Relaxed structures: amorphous SiO2/HfO2 with an oxide layer of 75% Dy and 25% Bi

Each slab has the added oxide between SiO2 below and HfO2 above. Learned potentials melted, quenched and relaxed it. DFT then relaxed only its middle, for up to 12 steps.

A slab (Bi2Dy6Hf24O108Si24), relaxed in r2SCAN:
164
Lattice="10.5 0 0 0 10.5 0 0 0 29" pbc="T T F"
O 8.038 7.598 5.108
O 9.515 9.741 5.13
O 1.297 8.131 5.193
O 1.614 5.299 5.31
O 1.598 0.231 5.357
O 8.597 4.931 5.493
O 2.584 2.646 5.607
O 6.602 9.758 5.587
Si 8.099 9.102 5.737
Si 0.568 9.525 5.691
Si 1.216 6.733 6.034
O 4.185 0.449 6.068
O 0.085 3.268 6.105
Si 1.607 3.85 6.115
Si 8.619 6.443 6.072
Si 2.69 1.112 6.19
O 10.165 6.702 6.473
Si 9.147 3.828 6.569
O 7.977 2.748 6.735
Si 5.559 10.349 6.726
O 8.351 9.051 7.349
O 0.426 9.484 7.317
O 7.773 6.522 7.444
O 2.138 6.81 7.369
O 6.371 1.012 7.473
O 2.039 4.202 7.633
O 2.243 1.185 7.759
O 9.152 0.88 7.935
Si 7.746 1.691 7.93
O 5.19 9.317 7.958
O 9.245 4.48 8.077
Si 9.56 9.828 8.105
Si 2.451 5.575 8.382
Si 8.066 5.465 8.625
O 4.051 5.562 8.627
O 6.657 4.666 8.704
Si 2.559 0.926 9.331
O 7.453 2.027 9.505
Si 5.267 4.907 9.483
Si 5.015 9.432 9.542
O 3.895 0.104 9.588
O 9.396 9.49 9.67
O 1.617 5.688 9.773
O 4.852 3.416 9.854
O 6.484 10.033 9.936
O 1.3 0.173 9.981
O 8.479 6.19 9.977
O 2.83 2.175 10.364
O 1.341 8.171 10.522
O 4.651 8.25 10.507
Si 6.833 0.958 10.555
O 5.62 5.706 10.879
Si 4.325 2.53 11.074
Si 1.375 6.655 11.082
Si 1.28 9.631 11.214
Si 8.988 9.66 11.232
O 5.499 1.416 11.367
Si 8.803 6.691 11.475
O 8.066 0.512 11.584
O 10.374 6.373 11.726
O 8.358 8.242 11.667
O 6.785 3.563 12.023
O 10.385 9.805 12.032
Si 6.418 5.074 12.206
O 2.498 6.393 12.177
O 2.526 9.658 12.257
O 3.83 3.222 12.428
Bi 1.721 3.342 12.447
O 7.835 5.896 12.505
Dy 4.409 7.42 12.462
O 1.337 1.415 12.701
O 5.454 5.644 13.371
Dy 7.643 2.272 13.527
O 9.68 2.978 13.659
Si 2.75 10.028 13.824
O 3.933 0.613 14.134
O 6.101 8.221 14.122
O 3.487 8.621 14.288
O 8.976 0.427 14.443
Hf 0.176 1.406 14.393
O 6.586 0.809 14.856
O 1.825 2.801 14.898
O 1.594 10.396 14.896
O 6.939 3.834 15.006
Dy 6.621 6.276 15.141
Hf 5.396 9.78 15.122
Bi 10.392 4.744 15.542
O 0.822 6.675 15.635
Hf 3.143 1.665 15.901
O 4.646 2.902 16.099
O 8.704 6.112 16.057
Dy 2.745 7.681 16.232
Hf 8.165 0.454 16.291
Si 6.183 3.356 16.346
O 9.94 1.836 16.387
O 4.904 6.831 16.37
O 3.877 10.207 16.576
O 9.011 9.188 16.754
O 6.42 9.738 16.915
Hf 9.905 7.527 16.976
O 7.076 2.2 17.081
O 6.199 4.721 17.319
O 1.15 8.516 17.487
O 2.702 5.905 17.577
O 2.093 1.835 17.664
O 0.258 4.376 17.658
Hf 4.677 5.909 18.161
Hf 10.282 2.229 18.322
Hf 4.903 9.907 18.352
O 8.745 0.729 18.456
O 3.824 8.101 18.461
O 4.946 1.504 18.557
O 9.024 7.175 18.751
Hf 1.715 5.021 19.042
Hf 7.019 1.832 19.146
O 8.739 3.2 19.059
O 3.555 4.09 19.092
Dy 7.765 5.196 19.148
Hf 1.989 8.795 19.258
Hf 3.151 2.033 19.358
O 5.99 6.551 19.537
Dy 8.752 9.247 19.478
O 3.222 10.43 19.462
O 1.101 3.126 19.727
O 1.175 6.873 19.733
O 0.466 10.141 19.72
O 6.499 10.283 19.682
O 6.26 3.5 19.81
O 2.212 1.618 21.348
O 2.212 8.617 21.347
O 7.463 1.617 21.352
O 2.21 5.118 21.35
O 7.462 5.117 21.354
O 7.464 8.616 21.353
O 4.934 1.618 21.545
O 10.184 1.617 21.541
O 4.932 5.115 21.544
O 10.182 5.118 21.545
O 4.936 8.616 21.544
O 10.183 8.618 21.544
Hf 0.798 3.369 21.832
Hf 6.05 3.368 21.837
Hf 0.798 6.869 21.831
Hf 6.049 6.865 21.835
Hf 0.799 10.367 21.829
Hf 6.05 10.367 21.834
Hf 3.462 1.616 22.934
Hf 8.715 1.616 22.936
Hf 3.461 5.115 22.935
Hf 8.712 5.117 22.939
Hf 3.463 8.616 22.932
Hf 8.713 8.617 22.937
O 2.167 3.369 23.307
O 7.419 3.369 23.312
O 2.166 6.872 23.305
O 7.417 6.869 23.311
O 2.168 10.37 23.304
O 7.418 10.37 23.31
O 4.609 3.366 23.362
O 9.86 3.365 23.358
O 4.607 6.865 23.357
O 9.86 6.868 23.359
O 4.609 10.365 23.357
O 9.861 10.367 23.357

A slab (Bi2Dy6Hf24O108Si24), relaxed in r2SCAN:
164
Lattice="10.5 0 0 0 10.5 0 0 0 29" pbc="T T F"
O 3.55 8.438 5.014
O 6.117 7.909 5.075
O 8.722 7.001 5.246
O 0.806 8.001 5.208
O 2.307 5.9 5.455
Si 2.321 7.546 5.636
O 5.354 0.035 5.673
O 6.654 5.325 5.716
Si 4.986 8.916 5.7
Si 7.18 6.887 5.806
O 6.625 2.439 6.077
Si 10.06 7.42 6.112
O 7.717 10.283 6.542
Si 6.469 0.862 6.598
O 0.992 3.598 6.649
Si 6.401 3.985 6.659
Si 1.484 5.181 6.703
O 0.138 6.085 6.873
O 4.889 4.062 7.228
O 9.618 8.591 7.164
O 7.299 7.582 7.292
O 2.421 7.739 7.251
O 4.834 8.659 7.307
Si 8.091 9.01 7.529
O 7.447 4.266 7.858
O 2.571 5.163 7.929
Si 1.266 2.675 7.984
O 0.709 1.144 8.096
Si 3.432 8.661 8.101
O 2.777 10.134 8.093
O 6.251 1.048 8.223
O 2.889 2.609 8.175
Si 3.678 4.028 8.295
O 7.771 9.488 9.04
Si 1.564 0.078 9.062
Si 7.335 0.518 9.303
O 8.657 1.519 9.326
O 0.603 3.604 9.318
Si 7.636 4.901 9.349
O 9.17 5.497 9.37
O 3.493 7.952 9.525
O 0.62 9.369 9.591
O 4.316 4.228 9.739
O 6.371 5.819 9.883
Si 0.133 5.067 10.004
O 1.367 6.152 9.979
O 2.278 0.714 10.404
O 7.564 3.698 10.431
Si 2.599 7.087 10.578
Si 8.009 2.188 10.696
O 6.829 1.037 10.763
Si 5.084 5.229 10.777
Si 0.424 8.909 11.195
O 3.782 6.192 11.269
O 9.897 7.654 11.461
O 1.899 8.197 11.538
O 10.277 4.995 11.628
Si 3.149 1.128 11.807
O 2.835 2.705 11.809
O 8.952 2.244 11.949
Dy 0.569 1.766 11.971
O 10.446 10.186 11.979
O 4.594 0.539 12.186
O 5.506 4.562 12.156
Si 9.971 6.438 12.534
O 2.163 0.625 12.999
O 8.529 6.093 13.215
Dy 3.8 4.06 13.373
Dy 8.892 3.835 13.452
O 0.635 6.524 13.645
O 0.384 3.007 13.707
Si 4.95 0.616 13.818
O 6.532 0.315 14.028
O 4.662 2.164 14.281
O 8.22 2.269 14.711
O 4.122 10.033 14.687
Bi 2.053 9.84 14.831
Si 7.518 0.915 15.173
O 4.337 4.697 15.242
O 9.549 4.937 15.447
Dy 7.809 6.24 15.396
O 8.646 10.262 15.5
Hf 0.68 6.313 15.702
O 9.599 7.761 15.76
Bi 0.216 2.794 15.86
O 1.585 4.48 16.011
O 1.831 1.013 16.163
O 1.975 7.831 16.175
Dy 5.157 3.126 16.278
O 6.959 4.503 16.357
Si 8.648 8.912 16.388
O 6.684 1.248 16.542
O 7.22 8.083 16.485
O 3.552 2.578 17.933
O 0.714 6.308 17.878
O 8.811 9.337 17.967
O 0.901 2.628 18.145
O 8.595 6.246 18.081
O 0.846 9.723 18.068
O 3.401 9.718 18.14
O 8.677 2.667 18.174
Dy 2.13 4.515 18.184
O 3.367 6.39 18.156
Hf 2.05 8.013 18.24
Hf 2.019 0.874 18.266
Hf 7.557 4.464 18.251
O 6.328 9.737 18.447
Hf 7.162 1.111 18.578
O 6.105 3.035 18.59
Hf 7.185 7.841 18.651
O 6.168 5.911 18.754
Hf 9.984 6.207 19.633
Hf 4.48 2.594 19.733
Hf 10.04 2.706 19.697
Hf 4.684 9.725 19.697
Hf 10.023 9.672 19.667
O 0.588 4.511 19.837
Hf 4.498 6.364 19.752
O 0.594 7.924 19.839
O 0.583 0.914 19.896
O 5.748 1.02 20.014
O 5.731 7.986 20.044
O 8.541 0.843 20.072
O 3.229 0.991 20.101
O 3.596 4.452 20.092
O 8.535 4.473 20.141
O 3.242 8.03 20.149
O 8.534 7.958 20.158
O 4.441 2.719 21.824
O 9.691 2.716 21.823
O 4.442 6.207 21.823
O 9.691 6.213 21.822
O 4.445 9.708 21.818
O 9.697 9.71 21.822
O 1.912 2.711 22.014
O 7.162 2.713 22.017
O 1.913 6.21 22.014
O 7.163 6.211 22.019
O 1.917 9.711 22.021
O 7.168 9.709 22.011
Hf 3.028 0.963 22.303
Hf 8.28 0.963 22.299
Hf 3.032 4.462 22.305
Hf 8.281 4.462 22.305
Hf 3.032 7.96 22.301
Hf 8.283 7.96 22.305
Hf 0.443 2.711 23.408
Hf 5.694 2.711 23.41
Hf 0.445 6.21 23.408
Hf 5.694 6.209 23.411
Hf 0.444 9.71 23.41
Hf 5.697 9.709 23.403
O 1.588 0.963 23.832
O 4.397 0.963 23.774
O 6.838 0.958 23.824
O 9.645 0.965 23.776
O 1.592 4.459 23.831
O 4.398 4.468 23.784
O 6.842 4.458 23.835
O 9.649 4.468 23.781
O 1.593 7.958 23.831
O 4.401 7.961 23.773
O 6.843 7.963 23.831
O 9.651 7.963 23.78

A slab (Bi2Dy6Hf24O108Si24), relaxed in r2SCAN:
164
Lattice="10.5 0 0 0 10.5 0 0 0 29" pbc="T T F"
O 10.174 3.996 5.045
O 0.719 6.55 5.113
O 10.313 9.225 5.206
O 7.575 3.194 5.347
O 9.475 1.37 5.436
O 2.319 4.42 5.423
O 6.128 1.006 5.523
O 4.923 3.544 5.698
Si 0.816 5 5.677
Si 9.132 2.937 5.753
Si 0.765 8.012 5.816
O 2.261 8.677 5.877
Si 6.217 2.586 6.024
O 4.152 6.164 5.966
Si 10.264 0.127 6.09
O 5.412 8.695 6.1
Si 3.755 4.588 6.196
O 3.888 0.28 6.276
O 1.303 0.606 6.306
Si 5.433 10.312 6.417
Si 2.505 10.096 6.679
Si 4.936 7.294 6.842
O 0.504 5.069 7.275
O 6.242 6.45 7.289
O 9.269 3.171 7.358
O 0.287 7.834 7.361
O 6.409 2.52 7.649
O 9.679 10.195 7.553
O 8.171 8.088 7.71
O 3.454 4.271 7.76
O 6.099 10.469 7.9
Si 9.75 4.507 8.143
O 4.032 7.667 8.146
Si 9.619 8.668 8.111
O 8.523 5.543 8.269
Si 7.463 6.754 8.282
O 2.544 9.824 8.271
Si 6.594 1.3 8.71
Si 3.356 8.771 9.167
O 7.987 1.122 9.444
Si 3.351 4.222 9.359
O 10.256 4.002 9.626
O 2.253 3.04 9.664
O 9.93 8.517 9.668
O 5.368 1.477 9.777
O 6.97 6.984 9.803
O 2.635 5.598 9.897
O 4.495 9.483 10.024
O 4.742 4.155 10.188
O 2.14 8.384 10.244
Si 0.895 3.224 10.532
Si 0.611 8.119 10.675
Si 4.624 0.443 10.764
O 3.194 0.932 11.211
O 7.107 3.299 11.232
O 0.554 6.597 11.159
Dy 8.471 1.763 11.347
O 0.235 1.94 11.264
Si 1.935 5.753 11.349
Si 6.762 7.001 11.404
Si 5.737 4.062 11.502
O 1.388 4.247 11.768
O 6.235 5.574 11.949
O 5.646 8.043 11.887
O 5.648 0.314 12.031
O 0.069 9.011 11.975
O 8.239 7.417 12.086
O 8.146 10.037 12.252
Dy 1.73 0.315 12.546
O 2.902 6.288 12.502
Si 9.041 8.713 12.603
O 4.897 3.445 12.765
Si 6.748 10.498 13.127
O 3.048 9.303 13.311
Bi 4.281 7.734 13.458
O 7.352 1.399 13.692
Bi 3.146 3.805 13.821
O 2.394 1.877 13.906
O 9.333 8.671 14.194
O 6.359 9.401 14.224
O 0.679 0.078 14.682
Si 10.002 9.69 15.287
Dy 7.418 1.921 15.783
O 3.364 3.167 15.949
O 8.767 0.03 15.962
Dy 2.281 1.114 15.966
O 8.668 3.81 16.041
O 6.027 3.758 16.085
Dy 6.965 8.858 16.219
O 8.46 7.05 16.257
Hf 7.391 5.324 16.495
O 5.796 6.848 16.471
O 5.911 0.459 16.645
O 0.054 8.922 16.634
O 0.586 1.56 17.27
Hf 4.604 3.564 17.466
Dy 9.947 3.465 17.823
O 3.099 9.659 17.801
Hf 9.798 7.319 17.884
O 8.603 1.715 18.042
O 3.412 1.817 17.991
O 3.562 5.318 17.967
O 8.714 5.416 18.095
O 8.362 8.993 18.103
Hf 9.958 0.013 18.22
O 5.646 8.813 18.227
Hf 4.855 0.286 18.319
O 6.142 5.087 18.315
O 0.792 6.013 18.273
Hf 4.941 6.86 18.288
O 5.834 2.328 18.631
O 0.363 8.656 19.033
O 1.048 3.595 19.373
Hf 2.221 5.315 19.489
Hf 2.209 9.175 19.512
O 0.983 0.439 19.592
Hf 2.252 2.005 19.637
Hf 7.445 1.789 19.667
Hf 7.566 5.503 19.726
Hf 7.207 8.883 19.709
O 3.244 7.245 19.828
O 6.221 0.136 19.871
O 6.179 7.054 19.903
O 8.751 7.163 20.026
O 8.76 0.129 20.084
O 8.444 3.634 20.06
O 3.501 3.695 20.113
O 3.523 0.234 20.151
O 2.309 1.942 21.75
O 7.56 1.944 21.755
O 2.3 5.427 21.753
O 7.55 5.428 21.755
O 2.307 8.931 21.752
O 7.559 8.931 21.753
O 4.834 1.937 21.947
O 10.083 1.933 21.945
O 10.077 5.43 21.949
O 4.829 8.932 21.948
O 10.084 8.928 21.941
O 4.826 5.436 21.954
Hf 3.719 0.186 22.236
Hf 8.97 0.18 22.235
Hf 3.713 3.684 22.24
Hf 8.96 3.68 22.241
Hf 3.713 7.183 22.24
Hf 8.965 7.179 22.237
Hf 1.051 1.932 23.333
Hf 6.302 1.936 23.337
Hf 1.046 5.428 23.337
Hf 6.297 5.433 23.34
Hf 1.05 8.928 23.332
Hf 6.3 8.933 23.334
O 2.341 0.184 23.701
O 7.593 0.185 23.701
O 2.337 3.682 23.711
O 7.587 3.684 23.716
O 2.338 7.181 23.708
O 7.59 7.181 23.706
O 5.153 0.184 23.763
O 10.402 0.178 23.76
O 5.146 3.684 23.769
O 10.396 3.68 23.767
O 5.148 7.188 23.77
O 10.398 7.181 23.765

A slab (Bi2Dy6Hf24O108Si24), relaxed in r2SCAN:
164
Lattice="10.5 0 0 0 10.5 0 0 0 30" pbc="T T F"
O 3.506 0.895 5.47
O 6.03 0.002 5.597
O 0.724 1.404 5.62
O 8.492 1.073 5.698
O 3.828 8.836 5.909
Si 4.524 10.298 6.133
Si 2.151 1.126 6.353
Si 7.138 0.727 6.543
Si 9.848 1.529 6.477
O 7.426 4.479 6.526
O 1.508 7.546 6.47
O 4.62 3.964 6.582
O 1.972 4.996 6.679
O 9.909 5.659 6.76
O 9.697 3.078 6.884
Si 2.565 8.672 6.953
O 6.497 2.115 7.113
Si 0.924 6.165 7.144
O 1.912 10.171 7.074
O 2.488 2.455 7.248
Si 6.124 3.7 7.185
Si 3.104 3.962 7.249
Si 8.919 4.444 7.232
O 7.571 10.186 7.726
O 4.598 0.019 7.771
O 9.974 0.565 7.79
O 3.237 8.404 8.427
Si 8.942 10.105 8.608
O 6.092 4.233 8.728
O 3.309 4.565 8.714
O 0.801 6.593 8.713
O 9.435 8.549 8.843
O 8.658 4.427 8.85
Si 4.135 9.627 9.056
Si 4.73 4.701 9.546
O 7.092 6.554 9.524
O 5.44 8.774 9.568
Si 10.399 7.522 9.729
O 8.572 0.224 10.051
Si 8.217 5.452 10.061
O 4.619 6.25 10.116
Si 5.872 7.348 10.198
O 3.462 10.47 10.232
O 9.451 6.431 10.454
O 4.674 3.783 10.846
O 0.956 7.947 10.85
O 6.608 1.848 10.925
O 7.905 4.593 11.347
Si 7.87 0.868 11.366
Dy 2.119 6.31 11.626
Si 5.495 2.688 11.726
O 6.192 7.693 11.732
Si 3.517 0.254 11.851
O 4.259 1.696 12.088
O 1.283 4.403 12.094
O 8.925 1.698 12.205
O 7.132 10.152 12.207
O 4.488 9.595 12.477
O 2.148 0.538 12.588
Dy 9.474 3.7 12.624
Si 6.028 9.058 12.595
O 5.884 3.388 13.095
Dy 2.186 2.656 13.207
O 2.689 6.942 13.581
O 6.144 8.5 14.111
O 5.931 5.803 14.151
O 8.124 3.943 14.26
Si 6.559 4.276 14.28
O 0.412 2.989 14.382
O 0.261 7.025 14.524
O 8.144 6.917 14.631
O 3.664 2.754 14.818
Si 1.841 6.77 14.938
Si 6.567 7.119 14.876
O 5.425 0.598 15.122
Si 9.481 6.728 15.495
O 2.03 5.299 15.608
Si 4.189 1.499 15.703
O 6.035 3.806 15.73
Bi 4.164 9.133 15.703
O 8.38 10.466 15.758
O 2.989 0.422 15.983
Dy 7.269 1.749 16.138
O 2.212 7.885 16.105
Bi 10.233 9.882 16.131
Hf 0.308 3.719 16.206
O 9.659 5.324 16.197
O 5.944 7.349 16.363
Dy 3.956 4.396 16.46
O 9.408 7.916 16.602
O 9.386 2.398 16.853
O 2.123 3.067 16.894
O 4.914 2.055 17.075
O 4.009 6.335 18.163
O 4.22 9.046 18.193
O 7.301 1.176 18.348
O 0.104 9.269 18.31
O 7.508 6.347 18.389
Dy 2.19 7.695 18.428
O 0.272 3.879 18.524
O 0.342 6.588 18.521
Hf 5.794 7.508 18.479
O 7.392 8.891 18.497
O 3.98 3.81 18.615
O 7.321 3.589 18.659
Hf 9.097 7.613 18.739
Hf 2.124 2.652 18.809
Hf 9.12 2.455 18.891
O 0.624 1.358 19.017
Hf 5.579 2.371 19.003
O 3.502 1.296 19.28
Hf 7.418 5.072 20.036
Hf 4.05 10.068 20.028
Hf 7.369 10.241 19.968
Hf 0.403 5.229 20.053
Hf 3.931 5.214 20.059
O 5.683 6.242 20.136
Hf 0.237 10.232 20.066
O 9.025 0.914 20.237
O 2.226 6.294 20.195
O 5.702 0.861 20.316
O 9.118 6.239 20.322
O 2.144 9.235 20.313
O 2.11 3.747 20.514
O 9.159 3.715 20.526
O 5.664 8.839 20.45
O 9.157 8.895 20.471
O 5.609 3.712 20.567
O 0.402 4.854 22.168
O 3.887 4.855 22.168
O 7.391 4.854 22.164
O 0.4 10.106 22.171
O 3.895 10.104 22.175
O 7.399 10.105 22.177
O 0.401 2.328 22.37
O 3.898 2.328 22.368
O 7.403 2.329 22.365
O 0.395 7.58 22.363
O 3.894 7.579 22.369
O 7.396 7.578 22.36
Hf 5.648 3.444 22.649
Hf 2.149 3.446 22.656
Hf 9.152 3.443 22.652
Hf 2.144 8.696 22.656
Hf 5.646 8.696 22.659
Hf 9.147 8.696 22.655
Hf 7.394 6.109 23.748
Hf 0.401 0.857 23.759
Hf 3.9 0.859 23.759
Hf 7.401 0.861 23.759
Hf 0.395 6.11 23.753
Hf 3.892 6.106 23.753
O 2.145 4.816 24.13
O 5.642 4.815 24.118
O 9.145 4.818 24.119
O 2.147 10.065 24.131
O 5.649 10.066 24.132
O 9.154 10.066 24.129
O 2.151 2.008 24.186
O 5.652 2.008 24.179
O 9.15 2.009 24.186
O 2.141 7.259 24.183
O 5.646 7.256 24.181
O 9.142 7.258 24.18

A slab (Bi2Dy6Hf24O108Si24), relaxed in r2SCAN:
164
Lattice="10.5 0 0 0 10.5 0 0 0 29" pbc="T T F"
O 4.682 3.587 5.084
O 3.889 1.062 5.168
O 7.399 4.626 5.196
O 5.248 6.187 5.161
O 4.439 8.883 5.258
O 2.062 2.992 5.521
O 0.279 1.008 5.601
Si 5.783 4.693 5.579
Si 3.622 2.554 5.807
O 9.86 3.636 5.772
O 9.553 6.292 5.93
O 8.658 9.953 5.857
Si 5.192 7.603 5.956
Si 4.602 10.347 5.965
O 6.201 0.14 6.133
Si 0.587 2.57 6.093
Si 8.778 4.847 6.096
O 6.732 8.081 6.233
O 0.325 8.695 6.368
Si 10.162 10.208 6.398
Si 7.301 9.563 6.636
Si 10.303 7.266 7.021
O 5.727 4.439 7.172
O 4.367 7.405 7.326
O 3.867 2.398 7.427
O 4.069 10.345 7.511
O 8.222 4.952 7.643
O 1.017 6.368 7.637
O 0.714 2.523 7.708
O 10.142 0.188 7.952
O 7.586 9.566 8.238
Si 6.739 4.906 8.329
O 9.318 7.638 8.266
Si 4.22 1.172 8.453
Si 10.347 1.604 8.719
Si 4.479 6.776 8.8
O 8.879 2.241 8.871
O 3.266 5.79 9.004
O 5.943 6.109 9.004
Si 1.651 5.697 9.056
O 5.641 1.159 9.165
Si 8.405 8.584 9.245
O 3.075 1.556 9.542
O 6.898 3.813 9.529
O 1.562 4.114 9.523
O 4.574 8.004 9.875
O 0.633 1.696 10.122
Si 8.116 2.9 10.14
Si 1.977 2.633 10.151
O 1.136 6.687 10.225
O 7.237 7.946 10.19
O 9.366 9.246 10.383
Si 5.994 1.033 10.737
Si 5.816 8.404 10.876
O 7.479 1.61 10.962
O 9.026 3.711 11.14
O 5.896 9.996 11.192
O 5.034 1.943 11.647
O 2.541 2.852 11.657
Si 0.722 6.928 11.771
O 9.559 6.932 11.832
Si 9.501 8.618 11.897
O 0.684 8.585 12.233
O 5.546 7.692 12.286
Si 3.617 1.88 12.433
Bi 5.41 5.625 12.447
O 3.112 0.397 12.666
O 1.466 5.94 12.743
O 8.542 9.22 12.991
Dy 8.781 4.207 13.164
O 7.308 5.828 13.32
O 3.977 2.638 13.861
O 7.204 2.877 13.859
Dy 1.935 9.854 14.042
Dy 7.667 0.559 14.103
O 2.942 7.979 14.155
O 4.596 5.495 14.322
O 9.8 0.726 14.45
O 10.114 3.429 14.603
O 1.671 1.693 14.72
Hf 2.167 6.134 14.669
Bi 7.952 7.258 14.897
Si 0.062 1.999 15.109
Si 2.891 2.715 15.119
O 6.593 8.82 15.08
Dy 5.825 3.719 15.314
O 2.379 4.2 15.265
O 0.394 6.506 15.429
Dy 4.524 8.307 15.731
O 3.256 10.083 15.9
O 6.856 1.186 15.991
O 6.924 5.576 15.989
O 3.796 2.227 16.365
O 2.987 6.81 16.468
O 0.07 1.86 16.718
Dy 10.408 5.91 17.424
O 8.48 7.142 17.589
O 5.195 9.652 17.65
Hf 3.619 0.583 17.663
O 5.158 4.43 17.743
O 8.784 9.774 17.725
Hf 6.979 0.385 17.755
O 8.69 4.516 17.81
O 5.313 7.06 17.772
O 1.8 4.812 17.931
Hf 7.004 5.784 18.032
Hf 3.583 5.854 18.039
O 1.656 10.3 18.049
Hf 10.237 0.662 18.234
O 5.504 1.546 18.51
O 8.321 1.651 18.612
O 0.217 7.543 18.905
O 3.142 2.207 19.006
Hf 8.724 8.374 19.241
O 3.276 7.4 19.302
Hf 5.011 3.222 19.369
Hf 8.858 3.393 19.407
Hf 1.679 3.514 19.421
Hf 5.267 8.453 19.352
Hf 1.733 8.778 19.415
O 0.149 2.192 19.453
O 7.01 7.196 19.634
O 6.955 9.746 19.718
O 6.911 4.295 19.75
O 3.592 9.88 19.794
O 3.51 4.628 19.885
O 10.433 4.684 19.887
O 10.376 9.844 19.901
O 1.711 3.424 21.499
O 5.21 3.423 21.499
O 8.705 3.425 21.502
O 1.72 8.674 21.495
O 5.222 8.673 21.5
O 8.716 8.675 21.496
O 1.713 0.703 21.689
O 5.215 0.702 21.696
O 8.713 0.706 21.693
O 1.714 5.952 21.693
O 5.217 5.953 21.695
O 8.716 5.953 21.694
Hf 3.464 4.839 21.98
Hf 6.964 4.838 21.983
Hf 10.463 4.839 21.982
Hf 3.464 10.089 21.979
Hf 6.964 10.089 21.982
Hf 10.463 10.09 21.975
Hf 1.711 2.174 23.082
Hf 5.211 2.177 23.084
Hf 8.711 2.175 23.086
Hf 1.717 7.427 23.081
Hf 5.219 7.426 23.086
Hf 8.717 7.426 23.083
O 10.467 8.722 23.448
O 3.458 1.031 23.505
O 6.962 1.028 23.51
O 10.463 1.028 23.506
O 3.459 3.474 23.457
O 6.954 3.471 23.46
O 10.456 3.471 23.456
O 3.466 6.283 23.505
O 6.968 6.279 23.511
O 10.468 6.28 23.509
O 3.469 8.725 23.456
O 6.97 8.722 23.458

A slab (Bi2Dy6Hf24O108Si24), relaxed in r2SCAN:
164
Lattice="10.5 0 0 0 10.5 0 0 0 29" pbc="T T F"
O 6.337 0.711 5.137
O 6.951 3.549 5.067
O 4.456 2.57 5.438
O 8.089 6.135 5.393
O 9.718 8.455 5.45
Si 6.037 2.273 5.579
O 7.079 8.586 5.619
O 1.895 8.942 5.601
O 0.237 0.528 5.744
Si 7.242 4.876 6.039
Si 8.378 7.651 5.985
Si 0.393 9.435 6.043
O 2.039 2.406 6.074
O 3.613 6.975 6.129
O 4.548 9.423 6.109
Si 6.135 9.835 6.058
O 5.799 5.492 6.433
Si 3.227 8.515 6.456
Si 0.662 1.818 6.65
O 9.952 2.892 6.565
Si 3.451 2.865 6.693
O 3.433 4.455 6.975
Si 4.321 5.8 6.999
O 6.229 2.314 7.176
O 8.01 4.345 7.384
O 8.595 7.397 7.572
O 6.647 10.227 7.556
O 0.296 9.447 7.656
Si 8.977 3.139 7.848
O 2.76 8.645 8.03
O 3.767 2.085 8.111
Si 6.831 1.205 8.177
O 0.946 1.65 8.261
O 8.358 1.677 8.279
O 4.397 6.359 8.495
Si 1.286 8.733 8.718
O 0.512 7.299 8.894
Si 9.335 7.178 8.994
O 9.853 3.606 9.134
O 5.989 1.546 9.52
O 4.089 0.083 9.712
Si 4.207 1.751 9.656
Si 1.333 1.148 9.781
O 8.94 5.854 9.84
O 8.691 8.381 9.802
O 1.213 9.951 9.815
Si 4.186 6.649 10.064
O 2.611 1.971 10.219
O 2.608 6.518 10.409
Si 9.615 4.5 10.472
O 8.065 0.255 10.559
O 4.685 8.107 10.63
O 4.715 2.819 10.945
O 4.978 5.492 10.883
Si 4.176 9.647 11.001
O 0.52 5.014 11.141
Si 8.576 9.34 11.052
O 0.731 1.052 11.439
O 8.864 3.602 11.586
O 2.672 9.504 11.612
Dy 6.832 1.464 11.715
Si 4.422 4.214 11.741
Si 1.859 5.76 11.652
O 10.071 9.304 11.765
Si 1.098 9.925 11.886
O 5.262 10.263 12.039
O 2.871 4.554 12.105
O 7.684 8.766 12.291
O 1.546 6.914 12.746
O 5.323 4.064 13.067
O 8.501 1.052 13.174
Dy 10.235 2.388 13.157
Dy 5.718 8.396 13.412
O 1.201 9.515 13.502
Si 2.035 8.083 13.841
Bi 8.89 5.764 13.882
O 3.63 8.265 13.867
O 6.384 6.343 13.979
Hf 8.7 9.638 14.002
O 0.067 4.309 14.107
Si 5.458 5.067 14.405
O 9.422 7.769 14.43
O 6.859 9.631 14.764
O 3.986 5.536 14.892
O 0.571 1.78 15.144
O 1.565 7.584 15.303
O 6.165 4.099 15.498
O 9.196 10.48 15.712
O 3.15 2.951 15.919
O 8.963 5.514 15.95
Dy 1.145 3.742 16.002
Bi 3.406 6.853 16.547
Dy 10.18 7.436 16.565
Hf 4.754 3.35 16.801
Hf 0.143 0.748 16.86
Dy 7.29 10.384 16.887
O 8.174 8.293 16.98
O 1.603 5.821 17.294
O 6.364 1.954 17.399
O 9.846 3.096 17.37
O 4.418 5.158 17.592
O 0.53 9.356 17.605
Hf 8.485 4.646 17.716
O 5.801 9.11 18.036
O 1.374 1.946 18.129
O 6.891 5.735 18.299
O 9.191 0.622 18.354
O 9.778 5.897 18.441
Hf 7.218 7.678 18.586
O 4.263 2.523 18.672
O 3.499 7.458 19.058
O 8.095 3.162 19.275
Hf 1.228 5.754 19.34
Hf 6.208 2.263 19.407
Hf 9.902 2.323 19.425
O 3.176 0.186 19.618
Hf 4.656 5.687 19.577
O 8.575 8.539 19.629
Hf 4.492 9.197 19.623
Hf 10.306 9.337 19.565
Hf 2.635 2.049 19.666
O 2.91 4.707 19.726
O 0.571 3.879 20.042
O 5.95 0.442 20.114
O 5.795 7.508 20.149
O 0.794 7.616 20.057
O 0.548 0.688 20.189
O 5.755 4.079 20.175
O 4.551 2.291 21.764
O 9.802 2.291 21.757
O 4.552 5.791 21.764
O 9.802 5.792 21.758
O 4.553 9.29 21.764
O 9.803 9.29 21.759
O 1.83 2.286 21.959
O 7.078 2.286 21.959
O 1.83 5.786 21.957
O 7.078 5.787 21.959
O 1.831 9.286 21.956
O 7.08 9.285 21.959
Hf 0.718 0.536 22.243
Hf 5.967 0.535 22.248
Hf 0.717 4.036 22.242
Hf 5.966 4.036 22.248
Hf 0.717 7.536 22.241
Hf 5.966 7.536 22.248
Hf 3.303 2.285 23.349
Hf 8.555 2.285 23.343
Hf 3.302 5.785 23.348
Hf 8.554 5.786 23.344
Hf 3.302 9.284 23.347
Hf 8.555 9.284 23.346
O 4.598 0.538 23.72
O 9.849 0.54 23.715
O 4.598 4.038 23.722
O 9.849 4.037 23.714
O 4.598 7.539 23.722
O 9.85 7.539 23.716
O 2.158 0.535 23.77
O 7.409 0.535 23.771
O 2.157 4.037 23.77
O 7.409 4.036 23.77
O 2.156 7.536 23.769
O 7.409 7.535 23.772
